Relaxed structures from a DFT study of N2O adsorbed on bare CoSi2(111), ending in a Si-Co-Si trilayer

They can include metastable forms and reference structures, such as a clean host or a free molecule. Learned potentials proposed many of the starting structures, and made any amorphous part.

A slab (27 Co, 2 N, 1 O and 54 Si atoms), relaxed in r2SCAN+rVV10 with the first 27 atoms held:
84
Lattice="11.2586 0 0 -5.6293 9.7502 0 0 0 25" pbc="T T F"
Si 0 0 5
Si 3.753 0 5
Si 7.506 0 5
Si -1.876 3.25 5
Si 1.876 3.25 5
Si 5.629 3.25 5
Si -3.753 6.5 5
Si 0 6.5 5
Si 3.753 6.5 5
Co 0 2.167 5.766
Co 3.753 2.167 5.766
Co 7.506 2.167 5.766
Co -1.876 5.417 5.766
Co 1.876 5.417 5.766
Co 5.629 5.417 5.766
Co -3.753 8.667 5.766
Co 0 8.667 5.766
Co 3.753 8.667 5.766
Si 1.876 1.083 6.532
Si 5.629 1.083 6.532
Si 9.382 1.083 6.532
Si 0 4.333 6.532
Si 3.753 4.333 6.532
Si 7.506 4.333 6.532
Si -1.876 7.583 6.532
Si 1.876 7.583 6.532
Si 5.629 7.583 6.532
Si -0.001 2.165 8.038
Si 3.757 2.165 8.043
Si 7.499 2.164 8.038
Si -1.873 5.41 8.044
Si 1.883 5.411 8.04
Si 5.628 5.41 8.042
Si -3.751 8.678 8.049
Si 0.015 8.673 8.045
Si 3.757 8.678 8.043
Co 1.873 1.089 8.841
Co 5.635 1.077 8.85
Co 9.377 1.091 8.831
Co 0.004 4.325 8.84
Co 3.757 4.334 8.845
Co 7.504 4.327 8.847
Co -1.865 7.589 8.839
Co 1.886 7.587 8.841
Co 5.636 7.586 8.852
Si -0.004 0.008 9.606
Si 3.75 0.009 9.624
Si 7.511 0.002 9.633
Si -1.873 3.246 9.633
Si 1.881 3.249 9.636
Si 5.629 3.242 9.636
Si -3.746 6.498 9.557
Si 0.014 6.495 9.584
Si 3.759 6.494 9.628
Si 1.884 1.086 11.143
Si 5.63 1.064 11.145
Si 9.366 1.086 11.119
Si 0.01 4.324 11.13
Si 3.755 4.334 11.129
Si 7.504 4.314 11.138
Si -1.86 7.586 11.118
Si 1.928 7.566 11.12
Si 5.615 7.588 11.162
Co -3.742 6.514 11.829
Co 11.238 0.012 11.889
Co 1.87 3.247 11.936
Co 5.636 3.229 11.935
Co 9.382 3.243 11.932
Co 0.02 6.519 11.874
Co 3.765 6.495 11.934
Co 1.867 9.744 11.942
Co -1.892 9.741 11.959
Si 3.738 2.223 12.549
Si -1.861 5.405 12.499
Si -0.008 2.166 12.58
Si 7.515 2.165 12.591
Si 1.879 5.406 12.574
Si 5.633 5.397 12.555
Si 0.092 8.627 12.64
Si -3.823 8.716 12.603
Si 3.751 8.675 12.578
N -1.36 9.066 13.631
O -3.384 8.591 14.292
N -2.035 8.526 14.529

A slab (27 Co, 2 N, 1 O and 54 Si atoms), relaxed in r2SCAN+rVV10 with the first 27 atoms held:
84
Lattice="11.2586 0 0 -5.6293 9.7502 0 0 0 25" pbc="T T F"
Si 0 0 5
Si 3.753 0 5
Si 7.506 0 5
Si -1.876 3.25 5
Si 1.876 3.25 5
Si 5.629 3.25 5
Si -3.753 6.5 5
Si 0 6.5 5
Si 3.753 6.5 5
Co 0 2.167 5.766
Co 3.753 2.167 5.766
Co 7.506 2.167 5.766
Co -1.876 5.417 5.766
Co 1.876 5.417 5.766
Co 5.629 5.417 5.766
Co -3.753 8.667 5.766
Co 0 8.667 5.766
Co 3.753 8.667 5.766
Si 1.876 1.083 6.532
Si 5.629 1.083 6.532
Si 9.382 1.083 6.532
Si 0 4.333 6.532
Si 3.753 4.333 6.532
Si 7.506 4.333 6.532
Si -1.876 7.583 6.532
Si 1.876 7.583 6.532
Si 5.629 7.583 6.532
Si 0.022 2.154 8.041
Si 3.748 2.163 8.032
Si 7.493 2.165 8.046
Si -1.881 5.427 8.046
Si 1.884 5.4 8.043
Si 5.632 5.415 8.035
Si -3.752 8.672 8.033
Si -0.003 8.668 8.039
Si 3.769 8.669 8.043
Co 9.393 1.089 8.833
Co 0.001 4.321 8.834
Co 3.761 4.325 8.84
Co 7.502 4.335 8.849
Co 1.879 7.582 8.837
Co 5.64 7.581 8.839
Co 1.895 1.073 8.855
Co 5.606 1.069 8.864
Co -1.875 7.609 8.864
Si 7.513 -0.001 9.57
Si -1.876 3.249 9.63
Si 1.885 3.24 9.637
Si 5.63 3.244 9.641
Si -3.748 6.502 9.637
Si 0.004 6.493 9.572
Si 3.77 6.489 9.614
Si -5.617 9.748 9.634
Si 3.742 0.006 9.72
Si 5.625 1.064 11.141
Si 9.399 1.085 11.124
Si 0.007 4.318 11.125
Si 3.763 4.329 11.128
Si 7.506 4.331 11.144
Si 1.938 7.547 11.124
Si -1.862 7.596 11.141
Si 5.637 7.576 11.126
Si 1.905 1.067 11.156
Co 1.877 9.728 11.85
Co 0.002 0.012 11.928
Co -1.865 3.242 11.927
Co 1.867 3.241 11.931
Co 5.636 3.218 11.941
Co -3.723 6.509 11.934
Co 0.019 6.51 11.852
Co 3.783 6.482 11.913
Co 3.731 0.011 12.146
Si -1.857 5.398 12.547
Si -0.012 2.173 12.595
Si 7.531 2.157 12.55
Si 3.734 2.264 12.601
Si 1.887 5.406 12.558
Si 5.655 5.402 12.605
Si -3.847 8.634 12.594
Si 0.115 8.601 12.647
Si 3.768 8.662 12.556
O -0.927 9.212 13.708
N -2.798 7.8 15.928
N -1.852 7.267 16.05

A slab (27 Co, 2 N, 1 O and 54 Si atoms), relaxed in r2SCAN+rVV10 with the first 27 atoms held:
84
Lattice="11.2586 0 0 -5.6293 9.7502 0 0 0 25" pbc="T T F"
Si 0 0 5
Si 3.753 0 5
Si 7.506 0 5
Si -1.876 3.25 5
Si 1.876 3.25 5
Si 5.629 3.25 5
Si -3.753 6.5 5
Si 0 6.5 5
Si 3.753 6.5 5
Co 0 2.167 5.766
Co 3.753 2.167 5.766
Co 7.506 2.167 5.766
Co -1.876 5.417 5.766
Co 1.876 5.417 5.766
Co 5.629 5.417 5.766
Co -3.753 8.667 5.766
Co 0 8.667 5.766
Co 3.753 8.667 5.766
Si 1.876 1.083 6.532
Si 5.629 1.083 6.532
Si 9.382 1.083 6.532
Si 0 4.333 6.532
Si 3.753 4.333 6.532
Si 7.506 4.333 6.532
Si -1.876 7.583 6.532
Si 1.876 7.583 6.532
Si 5.629 7.583 6.532
Si 0.018 2.166 8.044
Si 3.735 2.184 8.02
Si 7.51 2.17 8.028
Si -1.865 5.42 8.045
Si 1.875 5.413 8.026
Si 5.628 5.415 8.036
Si 0.017 8.648 8.019
Si -3.781 8.656 8.023
Si 3.75 8.672 8.031
Co 9.388 1.101 8.826
Co 3.74 4.317 8.842
Co 7.52 4.327 8.842
Co 1.863 7.579 8.848
Co 5.626 7.592 8.836
Co 1.894 1.064 8.924
Co 5.617 1.076 8.87
Co 0.018 4.334 8.873
Co -1.882 7.603 8.898
Si -1.87 9.748 9.4
Si 5.635 3.288 9.631
Si 3.746 6.49 9.617
Si 7.475 6.478 9.639
Si 1.916 9.737 9.626
Si 11.234 0.002 9.683
Si -1.86 3.262 9.68
Si 1.882 3.251 9.677
Si 0.016 6.481 9.658
Si 5.756 1.136 11.053
Si 9.339 1.113 11.094
Si 3.762 4.325 11.126
Si 7.513 4.325 11.141
Si -1.902 7.417 11.108
Si 1.872 7.593 11.139
Si 5.567 7.565 11.098
Si 1.807 1.06 11.209
Si 0.025 4.341 11.19
Co 7.527 0.02 11.941
Co 5.643 3.244 11.929
Co 3.724 6.471 11.901
Co 11.116 0.005 11.99
Co -1.862 3.24 12.01
Co 1.917 3.188 12
Co -3.742 6.492 11.96
Co -0.059 6.578 12.003
O -2.845 9.616 12.012
Si 0.005 2.157 12.632
Si 1.857 5.418 12.603
Si 5.601 5.417 12.557
Si 3.693 8.577 12.624
Si 7.533 2.201 12.726
Si -1.883 5.367 12.656
Si -4.023 8.562 12.666
Si 3.79 2.407 12.84
Si 0.153 8.644 12.751
Co 5.568 1.086 13.308
N 5.377 0.883 15.081
N 5.271 0.77 16.18

A slab (27 Co, 2 N, 1 O and 54 Si atoms), relaxed in r2SCAN+rVV10 with the first 27 atoms held:
84
Lattice="11.2586 0 0 -5.6293 9.7502 0 0 0 25" pbc="T T F"
Si 0 0 5
Si 3.753 0 5
Si 7.506 0 5
Si -1.876 3.25 5
Si 1.876 3.25 5
Si 5.629 3.25 5
Si -3.753 6.5 5
Si 0 6.5 5
Si 3.753 6.5 5
Co 0 2.167 5.766
Co 3.753 2.167 5.766
Co 7.506 2.167 5.766
Co -1.876 5.417 5.766
Co 1.876 5.417 5.766
Co 5.629 5.417 5.766
Co -3.753 8.667 5.766
Co 0 8.667 5.766
Co 3.753 8.667 5.766
Si 1.876 1.083 6.532
Si 5.629 1.083 6.532
Si 9.382 1.083 6.532
Si 0 4.333 6.532
Si 3.753 4.333 6.532
Si 7.506 4.333 6.532
Si -1.876 7.583 6.532
Si 1.876 7.583 6.532
Si 5.629 7.583 6.532
Si 0.003 2.184 8.041
Si 3.747 2.175 8.042
Si 7.519 2.175 8.042
Si -1.868 5.409 8.033
Si 1.876 5.408 8.033
Si 5.633 5.413 8.035
Si 3.751 8.649 8.046
Si -3.743 8.65 8.046
Si 0.004 8.656 8.04
Co 1.871 1.083 8.833
Co 5.633 1.079 8.836
Co 9.394 1.082 8.833
Co 3.753 4.337 8.839
Co 7.513 4.338 8.839
Co 5.634 7.572 8.85
Co 0.004 4.346 8.854
Co -1.85 7.564 8.865
Co 1.859 7.564 8.865
Si 3.753 -0.001 9.573
Si -1.869 3.255 9.632
Si 1.877 3.255 9.634
Si 5.633 3.263 9.612
Si -3.746 6.497 9.641
Si 3.755 6.497 9.64
Si -5.625 9.744 9.628
Si 1.883 9.749 9.573
Si 0.004 6.479 9.717
Si 1.875 1.084 11.124
Si 5.637 1.14 11.123
Si 9.399 1.083 11.123
Si 3.763 4.33 11.127
Si 7.511 4.331 11.125
Si -1.852 7.576 11.143
Si 1.869 7.574 11.143
Si 5.638 7.57 11.146
Si 0.007 4.354 11.155
Co 0.006 0.003 11.925
Co 3.778 0.001 11.853
Co 7.493 -0.001 11.853
Co -1.859 3.234 11.926
Co 1.87 3.235 11.928
Co 5.637 3.273 11.911
Co -3.723 6.51 11.942
Co 3.739 6.51 11.94
Co 0.005 6.464 12.136
Si -3.754 8.685 12.55
Si 3.762 8.684 12.55
Si 0.004 2.147 12.593
Si 3.754 2.177 12.557
Si 7.513 2.175 12.556
Si -1.947 5.343 12.593
Si 1.956 5.346 12.593
Si 5.634 5.438 12.603
Si 0.005 8.788 12.65
O 0.007 7.576 13.706
N 0.009 5.007 15.662
N 0.076 5.855 16.348

A slab (27 Co, 2 N, 1 O and 54 Si atoms), relaxed in rev-vdW-DF2 with the first 27 atoms held:
84
Lattice="11.3464 0 0 -5.6732 9.8263 0 0 0 25.195" pbc="T T F"
Si 0 0 5.039
Si 3.782 0 5.039
Si 7.564 0 5.039
Si -1.891 3.275 5.039
Si 1.891 3.275 5.039
Si 5.673 3.275 5.039
Si -3.782 6.551 5.039
Si 0 6.551 5.039
Si 3.782 6.551 5.039
Co 0 2.184 5.811
Co 3.782 2.184 5.811
Co 7.565 2.184 5.811
Co -1.891 5.459 5.811
Co 1.891 5.459 5.811
Co 5.673 5.459 5.811
Co -3.782 8.735 5.811
Co 0 8.735 5.811
Co 3.782 8.735 5.811
Si 1.891 1.091 6.583
Si 5.673 1.091 6.583
Si 9.455 1.091 6.583
Si 0 4.367 6.583
Si 3.782 4.367 6.583
Si 7.564 4.367 6.583
Si -1.891 7.642 6.583
Si 1.891 7.642 6.583
Si 5.673 7.642 6.583
Si -0.004 2.182 8.099
Si 3.786 2.181 8.105
Si 7.555 2.18 8.099
Si -1.888 5.45 8.107
Si 1.896 5.452 8.102
Si 5.671 5.452 8.104
Si -3.781 8.747 8.112
Si 0.017 8.742 8.107
Si 3.784 8.75 8.103
Co 1.886 1.099 8.913
Co 5.678 1.084 8.925
Co 9.447 1.103 8.904
Co 0.002 4.356 8.913
Co 3.786 4.366 8.917
Co 7.562 4.357 8.919
Co -1.877 7.649 8.907
Co 1.903 7.647 8.91
Co 5.678 7.648 8.921
Si -3.776 6.55 9.638
Si -0.006 0.01 9.697
Si 3.777 0.008 9.714
Si 7.569 0.002 9.724
Si -1.889 3.271 9.727
Si 1.894 3.274 9.726
Si 5.672 3.265 9.726
Si 0.016 6.545 9.672
Si 3.789 6.543 9.714
Si 1.893 1.096 11.233
Si 5.666 1.069 11.242
Si 9.434 1.095 11.215
Si 0.006 4.362 11.224
Si 3.783 4.368 11.223
Si 7.56 4.351 11.232
Si -1.873 7.644 11.208
Si 1.947 7.622 11.204
Si 5.652 7.647 11.246
Co -3.775 6.572 11.925
Co 11.321 0.011 11.999
Co 1.879 3.274 12.043
Co 5.678 3.254 12.041
Co 9.452 3.272 12.045
Co 3.792 6.543 12.04
Co 0.021 6.574 11.98
Co -1.921 9.813 12.064
Co 1.875 9.818 12.051
Si -1.881 5.455 12.641
Si -0.013 2.182 12.719
Si 3.763 2.243 12.685
Si 7.572 2.183 12.728
Si 5.679 5.443 12.694
Si 1.89 5.451 12.715
Si 3.777 8.74 12.718
Si -3.862 8.782 12.736
Si 0.104 8.684 12.788
N -1.38 9.14 13.744
O -3.408 8.668 14.445
N -2.049 8.61 14.666

A slab (27 Co, 2 N, 1 O and 54 Si atoms), relaxed in vdW-DF2 with the first 27 atoms held:
84
Lattice="11.6053 0 0 -5.8027 10.0505 0 0 0 25.77" pbc="T T F"
Si 0 0 5.154
Si 3.869 0 5.154
Si 7.737 0 5.154
Si -1.934 3.35 5.154
Si 1.934 3.35 5.154
Si 5.802 3.35 5.154
Si -3.869 6.7 5.154
Si 0 6.7 5.154
Si 3.869 6.7 5.154
Co 0 2.234 5.944
Co 3.869 2.234 5.944
Co 7.737 2.234 5.944
Co -1.934 5.584 5.944
Co 1.934 5.584 5.944
Co 5.802 5.584 5.944
Co -3.869 8.934 5.944
Co 0 8.934 5.944
Co 3.869 8.934 5.944
Si 1.934 1.116 6.733
Si 5.802 1.116 6.733
Si 9.671 1.116 6.733
Si 0 4.466 6.733
Si 3.869 4.466 6.733
Si 7.737 4.466 6.733
Si -1.934 7.817 6.733
Si 1.934 7.817 6.733
Si 5.802 7.817 6.733
Si 0 2.223 8.274
Si 3.852 2.226 8.286
Si 7.748 2.226 8.284
Si -1.931 5.566 8.279
Si 1.939 5.581 8.276
Si 5.8 5.602 8.286
Si -3.854 8.925 8.273
Si 0.017 8.939 8.279
Si 3.877 8.938 8.272
Co 1.914 1.088 9.145
Co 5.803 1.123 9.124
Co 9.686 1.107 9.136
Co 0.008 4.453 9.118
Co 3.869 4.467 9.132
Co 7.73 4.463 9.123
Co -1.921 7.81 9.102
Co 1.951 7.816 9.119
Co 5.816 7.849 9.146
Si 0.022 6.688 9.937
Si 7.743 0.001 9.971
Si 1.938 3.336 9.967
Si 5.803 3.349 9.982
Si 9.673 3.343 9.968
Si -3.855 6.703 9.952
Si 3.883 6.704 9.972
Si -1.93 10.037 9.954
Si 11.59 0.009 10.082
Si -1.846 7.766 11.441
Si 1.936 1.089 11.501
Si 5.787 1.108 11.499
Si 9.695 1.102 11.52
Si 0.01 4.457 11.485
Si 3.869 4.468 11.511
Si 7.735 4.483 11.497
Si 1.948 7.813 11.487
Si 5.827 7.829 11.502
Co 7.723 0.02 12.326
Co 1.947 3.312 12.324
Co 5.812 3.344 12.343
Co 9.645 3.353 12.323
Co -3.835 6.747 12.313
Co 0.048 6.673 12.296
Co 3.909 6.709 12.331
Co -1.961 9.996 12.316
Co 11.553 0.032 12.524
Si 3.894 2.213 13.043
Si -1.915 5.586 13.036
Si 5.833 5.571 13.044
Si 0.006 8.917 13.038
Si 7.72 2.244 13.064
Si -0.03 2.367 13.062
Si 1.969 5.562 13.068
Si 3.74 8.892 13.069
Si -3.693 8.828 13.334
O -4.898 9.519 14.168
N 1.222 1.883 16.491
N 2.106 1.236 16.598

A slab (27 Co, 2 N, 1 O and 54 Si atoms), relaxed in rev-vdW-DF2 with the first 27 atoms held:
84
Lattice="11.3464 0 0 -5.6732 9.8263 0 0 0 25.195" pbc="T T F"
Si 0 0 5.039
Si 3.782 0 5.039
Si 7.564 0 5.039
Si -1.891 3.275 5.039
Si 1.891 3.275 5.039
Si 5.673 3.275 5.039
Si -3.782 6.551 5.039
Si 0 6.551 5.039
Si 3.782 6.551 5.039
Co 0 2.184 5.811
Co 3.782 2.184 5.811
Co 7.565 2.184 5.811
Co -1.891 5.459 5.811
Co 1.891 5.459 5.811
Co 5.673 5.459 5.811
Co -3.782 8.735 5.811
Co 0 8.735 5.811
Co 3.782 8.735 5.811
Si 1.891 1.091 6.583
Si 5.673 1.091 6.583
Si 9.455 1.091 6.583
Si 0 4.367 6.583
Si 3.782 4.367 6.583
Si 7.564 4.367 6.583
Si -1.891 7.642 6.583
Si 1.891 7.642 6.583
Si 5.673 7.642 6.583
Si 0.02 2.182 8.107
Si 3.763 2.2 8.084
Si 7.571 2.187 8.091
Si -1.878 5.462 8.107
Si 1.888 5.455 8.086
Si 5.673 5.457 8.097
Si -3.81 8.723 8.087
Si 0.016 8.715 8.083
Si 3.78 8.739 8.093
Co 5.663 1.086 8.938
Co 9.464 1.109 8.896
Co 0.018 4.366 8.945
Co 3.769 4.352 8.911
Co 7.582 4.36 8.911
Co 1.878 7.636 8.918
Co 5.67 7.649 8.908
Co 1.909 1.072 9
Co -1.897 7.661 8.972
Si -1.881 9.824 9.499
Si 5.679 3.314 9.708
Si 0.017 6.53 9.742
Si 3.774 6.539 9.703
Si 7.534 6.527 9.725
Si 1.93 9.812 9.704
Si 11.322 -0.001 9.766
Si -1.873 3.288 9.764
Si 1.898 3.279 9.756
Si 5.78 1.137 11.145
Si 9.41 1.119 11.185
Si 3.79 4.359 11.213
Si 7.574 4.356 11.229
Si -1.918 7.493 11.207
Si 1.888 7.649 11.226
Si 5.612 7.62 11.189
Si 1.823 1.06 11.299
Si 0.024 4.372 11.281
Co 7.584 0.018 12.031
Co 5.688 3.273 12.018
Co 3.753 6.521 12.007
Co 11.199 0.003 12.09
Co 1.932 3.206 12.097
Co -1.879 3.261 12.112
Co -3.768 6.535 12.063
Co -0.06 6.627 12.104
O -2.874 9.67 12.109
Si 1.869 5.456 12.728
Si 5.644 5.456 12.689
Si 0.003 2.171 12.759
Si -1.895 5.405 12.785
Si -4.066 8.618 12.799
Si 3.714 8.647 12.754
Si 7.587 2.215 12.852
Si 3.822 2.419 12.943
Si 0.152 8.706 12.865
Co 5.606 1.085 13.408
N 5.416 0.902 15.196
N 5.302 0.79 16.304

A slab (27 Co, 2 N, 1 O and 54 Si atoms), relaxed in vdW-DF2 with the first 27 atoms held:
84
Lattice="11.6053 0 0 -5.8027 10.0505 0 0 0 25.77" pbc="T T F"
Si 0 0 5.154
Si 3.869 0 5.154
Si 7.737 0 5.154
Si -1.934 3.35 5.154
Si 1.934 3.35 5.154
Si 5.802 3.35 5.154
Si -3.869 6.7 5.154
Si 0 6.7 5.154
Si 3.869 6.7 5.154
Co 0 2.234 5.944
Co 3.869 2.234 5.944
Co 7.737 2.234 5.944
Co -1.934 5.584 5.944
Co 1.934 5.584 5.944
Co 5.802 5.584 5.944
Co -3.869 8.934 5.944
Co 0 8.934 5.944
Co 3.869 8.934 5.944
Si 1.934 1.116 6.733
Si 5.802 1.116 6.733
Si 9.671 1.116 6.733
Si 0 4.466 6.733
Si 3.869 4.466 6.733
Si 7.737 4.466 6.733
Si -1.934 7.817 6.733
Si 1.934 7.817 6.733
Si 5.802 7.817 6.733
Si 0.02 2.239 8.277
Si 3.846 2.236 8.27
Si 7.736 2.239 8.265
Si -1.92 5.578 8.279
Si 1.938 5.582 8.266
Si 5.801 5.587 8.275
Si -3.897 8.92 8.268
Si 0.016 8.911 8.265
Si 3.867 8.945 8.264
Co 9.682 1.147 9.087
Co 3.865 4.442 9.114
Co 7.75 4.463 9.123
Co 1.931 7.817 9.134
Co 5.795 7.833 9.129
Co 1.935 1.095 9.233
Co 5.792 1.099 9.175
Co 0.024 4.466 9.162
Co -1.941 7.824 9.184
Si -1.932 10.042 9.685
Si 3.862 6.676 9.949
Si -1.918 3.382 10.01
Si 1.951 3.358 9.997
Si 5.814 3.384 9.96
Si 0.03 6.682 9.975
Si 7.698 6.678 9.963
Si 1.987 10.036 9.958
Si 5.756 10.049 10.033
Si 5.992 1.165 11.43
Si 9.62 1.197 11.39
Si -1.948 7.573 11.448
Si 3.878 4.434 11.477
Si 7.749 4.471 11.502
Si 1.945 7.825 11.502
Si 5.724 7.795 11.466
Si 1.768 1.11 11.579
Si 0.031 4.471 11.564
Co 5.826 3.359 12.31
Co 3.841 6.636 12.298
Co 7.861 0.023 12.354
Co 11.321 0.011 12.431
Co -1.921 3.337 12.417
Co 1.978 3.275 12.402
Co -3.856 6.697 12.357
Co -0.045 6.782 12.394
O -3.125 9.938 12.405
Si 1.913 5.572 13.049
Si 5.775 5.576 13.011
Si 0.014 2.24 13.118
Si -1.934 5.531 13.122
Si -4.23 8.828 13.136
Si 7.74 2.287 13.186
Si 3.781 8.724 13.18
Si 0.218 8.901 13.193
Si 3.919 2.491 13.277
Co 5.726 1.093 13.703
N 5.636 0.969 15.58
N 5.583 0.891 16.694

A slab (27 Co and 54 Si atoms), relaxed in r2SCAN+rVV10 with the first 27 atoms held:
81
Lattice="11.2586 0 0 -5.6293 9.7502 0 0 0 25" pbc="T T F"
Si 0 0 5
Si 3.753 0 5
Si 7.506 0 5
Si -1.876 3.25 5
Si 1.876 3.25 5
Si 5.629 3.25 5
Si -3.753 6.5 5
Si 0 6.5 5
Si 3.753 6.5 5
Co 0 2.167 5.766
Co 3.753 2.167 5.766
Co 7.506 2.167 5.766
Co -1.876 5.417 5.766
Co 1.876 5.417 5.766
Co 5.629 5.417 5.766
Co -3.753 8.667 5.766
Co 0 8.667 5.766
Co 3.753 8.667 5.766
Si 1.876 1.083 6.532
Si 5.629 1.083 6.532
Si 9.382 1.083 6.532
Si 0 4.333 6.532
Si 3.753 4.333 6.532
Si 7.506 4.333 6.532
Si -1.876 7.583 6.532
Si 1.876 7.583 6.532
Si 5.629 7.583 6.532
Si 0.004 2.17 8.042
Si 3.751 2.176 8.015
Si 7.5 2.159 8.034
Si -1.87 5.416 8.042
Si 1.878 5.415 8.042
Si 5.632 5.416 8.036
Si -3.76 8.66 8.032
Si 0.008 8.655 8.015
Si 3.756 8.666 8.037
Co 9.384 1.089 8.843
Co 7.514 4.326 8.841
Co 5.631 7.581 8.843
Co 1.89 1.086 8.857
Co 5.598 1.06 8.874
Co 0.004 4.333 8.858
Co 3.754 4.318 8.856
Co -1.866 7.589 8.859
Co 1.867 7.588 8.856
Si 11.252 0.008 9.632
Si 1.871 3.257 9.645
Si 5.641 3.293 9.645
Si 0.008 6.487 9.645
Si 3.746 6.493 9.628
Si 7.512 6.484 9.634
Si -1.908 9.728 9.564
Si 1.925 9.732 9.646
Si -1.871 3.249 9.66
Si 5.75 1.147 11.015
Si 1.903 1.059 11.134
Si 9.402 1.07 11.141
Si 7.509 4.347 11.14
Si -1.879 7.61 11.137
Si 5.626 7.576 11.129
Si 0.02 4.339 11.161
Si 3.784 4.33 11.154
Si 1.895 7.603 11.154
Co 0.048 0.025 11.934
Co -3.704 6.518 11.935
Co 3.747 6.491 11.907
Co 7.532 0.012 11.973
Co 1.918 3.183 11.952
Co 9.376 3.242 11.966
Co 5.658 3.259 11.972
Co -0.031 6.562 11.952
Si -0.02 2.192 12.588
Si -1.86 5.382 12.591
Si 1.857 5.402 12.568
Si 5.652 5.451 12.566
Si -3.82 8.621 12.57
Si 3.799 8.664 12.568
Si 7.547 2.187 12.741
Si 3.742 2.263 12.793
Si 0.076 8.602 12.796
Co 5.564 1.04 13.114
